Relaxed structures: Im-3m Cs(100) on Pnma PdGe(101)

4 cells of Cs(100) on 5 of PdGe(101), with [01-1] along [10-1]; the film is strained by +1.0% and −2.0% in the plane and −0.2% along its normal. The learned potential PET-MAD placed the film on the substrate, for up to three pairs of terminations. DFT then relaxed up to 6 Å on each side of the interface, with the rest of the substrate held and the rest of the film rigid, and the same atoms of each slab alone.

The interface (Cs16Ge60Pd60), relaxed in r2SCAN+rVV10:
136
Lattice="0 8.5411 0 -17.5918 0 0 0 0 35.84" pbc="T T F"
Ge -16.718 4.496 6.991
Ge -13.199 4.496 6.991
Ge -9.681 4.496 6.991
Ge -6.163 4.496 6.991
Ge -2.644 4.496 6.991
Ge -16.709 0.857 7.514
Ge -13.191 0.857 7.514
Ge -9.673 0.857 7.514
Ge -6.154 0.857 7.514
Ge -2.636 0.857 7.514
Pd -14.95 2.71 7.785
Pd -11.432 2.71 7.785
Pd -7.913 2.71 7.785
Pd -4.395 2.71 7.785
Pd -0.877 2.71 7.785
Pd -16.715 6.882 7.919
Pd -13.197 6.882 7.919
Pd -9.679 6.882 7.919
Pd -6.16 6.882 7.919
Pd -2.642 6.882 7.919
Pd -14.957 0.208 9.382
Pd -11.439 0.208 9.382
Pd -7.92 0.208 9.382
Pd -4.402 0.208 9.382
Pd -0.884 0.208 9.382
Pd -16.713 4.379 9.467
Pd -13.195 4.379 9.467
Pd -9.677 4.379 9.467
Pd -6.158 4.379 9.467
Pd -2.64 4.379 9.467
Ge -14.956 6.243 9.539
Ge -11.438 6.243 9.539
Ge -7.919 6.243 9.539
Ge -4.401 6.243 9.539
Ge -0.883 6.243 9.539
Ge -14.954 2.654 10.224
Ge -11.436 2.654 10.224
Ge -7.918 2.654 10.224
Ge -4.399 2.654 10.224
Ge -0.881 2.654 10.224
Ge -16.715 0.507 11.16
Ge -13.197 0.507 11.16
Ge -9.678 0.507 11.16
Ge -6.16 0.507 11.16
Ge -2.642 0.507 11.16
Ge -16.711 5.48 11.827
Ge -13.193 5.48 11.827
Ge -9.675 5.48 11.827
Ge -6.156 5.48 11.827
Ge -2.638 5.48 11.827
Pd -16.712 2.99 12.031
Pd -13.194 2.99 12.031
Pd -9.675 2.99 12.031
Pd -6.157 2.99 12.031
Pd -2.639 2.99 12.031
Pd -14.953 7.289 11.999
Pd -11.435 7.289 11.999
Pd -7.916 7.289 11.999
Pd -4.398 7.289 11.999
Pd -0.88 7.289 11.999
Pd -16.719 0.51 13.649
Pd -13.209 0.511 13.64
Pd -9.671 0.507 13.625
Pd -6.144 0.512 13.645
Pd -2.638 0.509 13.649
Pd -14.962 4.821 13.617
Pd -11.448 4.814 13.587
Pd -7.903 4.811 13.589
Pd -4.391 4.816 13.617
Pd -0.878 4.819 13.626
Ge -14.964 2.328 13.819
Ge -11.443 2.32 13.794
Ge -7.903 2.321 13.809
Ge -4.392 2.327 13.835
Ge -0.883 2.327 13.835
Ge -14.968 7.309 14.51
Ge -11.441 7.307 14.482
Ge -7.895 7.309 14.487
Ge -4.395 7.313 14.519
Ge -0.886 7.309 14.522
Ge -13.194 5.194 15.428
Ge -9.672 5.195 15.365
Ge -6.159 5.193 15.414
Ge -16.712 5.179 15.464
Ge -2.644 5.177 15.454
Ge -9.677 1.59 16.022
Ge -16.696 1.569 16.136
Ge -13.156 1.574 16.094
Ge -2.656 1.574 16.139
Pd -11.433 3.434 16.122
Pd -7.927 3.428 16.144
Ge -6.199 1.575 16.151
Pd -14.929 3.416 16.157
Pd -4.423 3.407 16.177
Pd -0.875 3.412 16.181
Pd -9.669 7.617 16.223
Pd -16.714 7.606 16.302
Pd -13.178 7.618 16.265
Pd -6.177 7.627 16.286
Pd -2.646 7.608 16.305
Pd -14.89 0.943 17.713
Pd -4.43 0.949 17.745
Pd -0.879 0.942 17.729
Pd -11.363 0.957 17.694
Pd -8.025 0.956 17.718
Pd -9.687 5.149 17.791
Pd -6.178 5.143 17.841
Pd -16.677 5.123 17.91
Pd -13.163 5.128 17.874
Pd -2.683 5.13 17.891
Ge -11.409 7.035 18.187
Ge -7.982 7.019 18.244
Ge -14.892 7.027 18.255
Ge -4.441 7.022 18.312
Ge -0.868 7.002 18.291
Ge -11.38 3.389 18.613
Ge -14.86 3.361 18.657
Ge -8.025 3.429 18.655
Ge -4.464 3.415 18.709
Ge -0.85 3.412 18.696
Cs -16.583 0.85 20.703
Cs -2.772 0.903 20.733
Cs -12.626 0.868 20.818
Cs -6.739 0.89 20.802
Cs -6.434 5.309 21.297
Cs -10.604 5.413 21.324
Cs -15.465 5.315 21.419
Cs -2.26 5.299 21.358
Cs -17.581 2.849 25.754
Cs -8.785 2.849 25.754
Cs -13.183 7.12 25.754
Cs -4.387 7.12 25.754
Cs -13.148 2.864 28.94
Cs -4.352 2.864 28.94
Cs -17.546 7.134 28.94
Cs -8.75 7.134 28.94

The strained slab of Im-3m Cs(100) alone (Cs16), relaxed in r2SCAN+rVV10:
16
Lattice="0 8.5411 0 -17.5918 0 0 0 0 23.04" pbc="T T F"
Cs -17.514 2.875 6.776
Cs -8.727 2.881 6.822
Cs -13.11 7.148 6.804
Cs -4.317 7.146 6.799
Cs -13.198 2.857 9.986
Cs -4.381 2.867 9.979
Cs -17.572 7.143 9.98
Cs -8.771 7.137 9.992
Cs -17.574 2.867 13.079
Cs -8.778 2.867 13.079
Cs -13.176 7.138 13.079
Cs -4.38 7.138 13.079
Cs -13.14 2.882 16.264
Cs -4.344 2.882 16.264
Cs -17.538 7.152 16.264
Cs -8.742 7.152 16.264

The interface (Cs16Ge60Pd60), relaxed in r2SCAN+rVV10:
136
Lattice="0 8.5411 0 -17.5918 0 0 0 0 35.84" pbc="T T F"
Ge -14.955 1.617 7.019
Ge -11.437 1.617 7.019
Ge -7.918 1.617 7.019
Ge -4.4 1.617 7.019
Ge -0.882 1.617 7.019
Pd -14.953 4.086 7.139
Pd -11.435 4.086 7.139
Pd -7.916 4.086 7.139
Pd -4.398 4.086 7.139
Pd -0.88 4.086 7.139
Pd -16.718 8.366 7.158
Pd -13.2 8.366 7.158
Pd -9.682 8.366 7.158
Pd -6.163 8.366 7.158
Pd -2.645 8.366 7.158
Ge -14.955 6.556 7.647
Ge -11.437 6.556 7.647
Ge -7.918 6.556 7.647
Ge -4.4 6.556 7.647
Ge -0.882 6.556 7.647
Ge -16.712 4.451 8.75
Ge -13.194 4.451 8.75
Ge -9.675 4.451 8.75
Ge -6.157 4.451 8.75
Ge -2.639 4.451 8.75
Ge -16.708 0.856 9.366
Ge -13.189 0.856 9.366
Ge -9.671 0.856 9.366
Ge -6.153 0.856 9.366
Ge -2.634 0.856 9.366
Pd -14.948 2.615 9.617
Pd -11.43 2.615 9.617
Pd -7.911 2.615 9.617
Pd -4.393 2.615 9.617
Pd -0.875 2.615 9.617
Pd -16.714 6.872 9.639
Pd -13.196 6.872 9.639
Pd -9.678 6.872 9.639
Pd -6.159 6.872 9.639
Pd -2.641 6.872 9.639
Pd -14.954 0.154 11.208
Pd -11.435 0.154 11.208
Pd -7.917 0.154 11.208
Pd -4.398 0.154 11.208
Pd -0.88 0.154 11.208
Pd -16.711 4.383 11.249
Pd -13.193 4.383 11.249
Pd -9.675 4.383 11.249
Pd -6.156 4.383 11.249
Pd -2.638 4.383 11.249
Ge -14.954 6.21 11.39
Ge -11.436 6.21 11.39
Ge -7.918 6.21 11.39
Ge -4.399 6.21 11.39
Ge -0.881 6.21 11.39
Ge -14.953 2.639 12.064
Ge -11.435 2.639 12.064
Ge -7.916 2.639 12.064
Ge -4.398 2.639 12.064
Ge -0.88 2.639 12.064
Ge -16.712 0.497 12.991
Ge -13.194 0.497 12.991
Ge -9.675 0.497 12.991
Ge -6.157 0.497 12.991
Ge -2.639 0.497 12.991
Ge -16.729 5.478 13.656
Ge -13.187 5.471 13.657
Ge -9.661 5.478 13.657
Ge -6.167 5.47 13.684
Ge -2.633 5.476 13.68
Pd -13.192 2.998 13.85
Pd -14.953 7.291 13.797
Pd -11.43 7.286 13.809
Pd -7.916 7.288 13.843
Pd -4.404 7.288 13.813
Pd -16.72 2.999 13.853
Pd -9.669 3.001 13.853
Pd -6.164 2.998 13.864
Pd -2.632 3 13.861
Pd -0.88 7.292 13.852
Pd -16.72 0.512 15.449
Pd -13.197 0.526 15.419
Pd -9.672 0.523 15.429
Pd -6.184 0.534 15.446
Pd -2.609 0.521 15.448
Pd -14.969 4.775 15.422
Pd -11.401 4.799 15.442
Pd -7.946 4.824 15.488
Pd -4.391 4.781 15.475
Pd -0.865 4.783 15.476
Ge -14.974 2.287 15.665
Ge -11.427 2.302 15.653
Ge -7.927 2.322 15.69
Ge -4.389 2.271 15.67
Ge -0.865 2.293 15.688
Ge -14.937 7.237 16.274
Ge -11.45 7.246 16.299
Ge -4.404 7.25 16.279
Ge -7.923 7.294 16.39
Ge -0.872 7.271 16.409
Ge -13.225 5.155 17.315
Ge -16.679 5.129 17.363
Ge -2.59 5.117 17.374
Ge -6.166 5.16 17.394
Ge -9.711 5.147 17.451
Ge -13.111 1.51 17.894
Ge -9.71 1.553 17.878
Pd -4.507 3.3 17.942
Pd -11.479 3.364 17.948
Pd -13.214 7.617 17.948
Ge -16.62 1.531 17.988
Ge -6.261 1.505 18.011
Ge -2.715 1.527 17.996
Pd -14.843 3.319 17.956
Pd -0.887 3.266 17.98
Pd -7.904 3.368 17.984
Pd -16.594 7.6 17.989
Pd -6.069 7.63 17.992
Pd -2.733 7.608 17.986
Pd -9.768 7.653 17.981
Cs -4.036 5.413 20.511
Cs -11.994 5.738 20.544
Cs -7.935 6.195 20.464
Cs -0.817 0.056 20.754
Cs -16.757 4.551 20.85
Cs -14.267 0.881 21.038
Cs -4.672 1.17 21.077
Cs -9.27 2.058 21.198
Cs -12.268 3.736 25.517
Cs -3.472 3.736 25.517
Cs -16.666 8.007 25.517
Cs -7.87 8.007 25.517
Cs -16.63 3.75 28.703
Cs -7.834 3.75 28.703
Cs -12.232 8.021 28.703
Cs -3.436 8.021 28.703
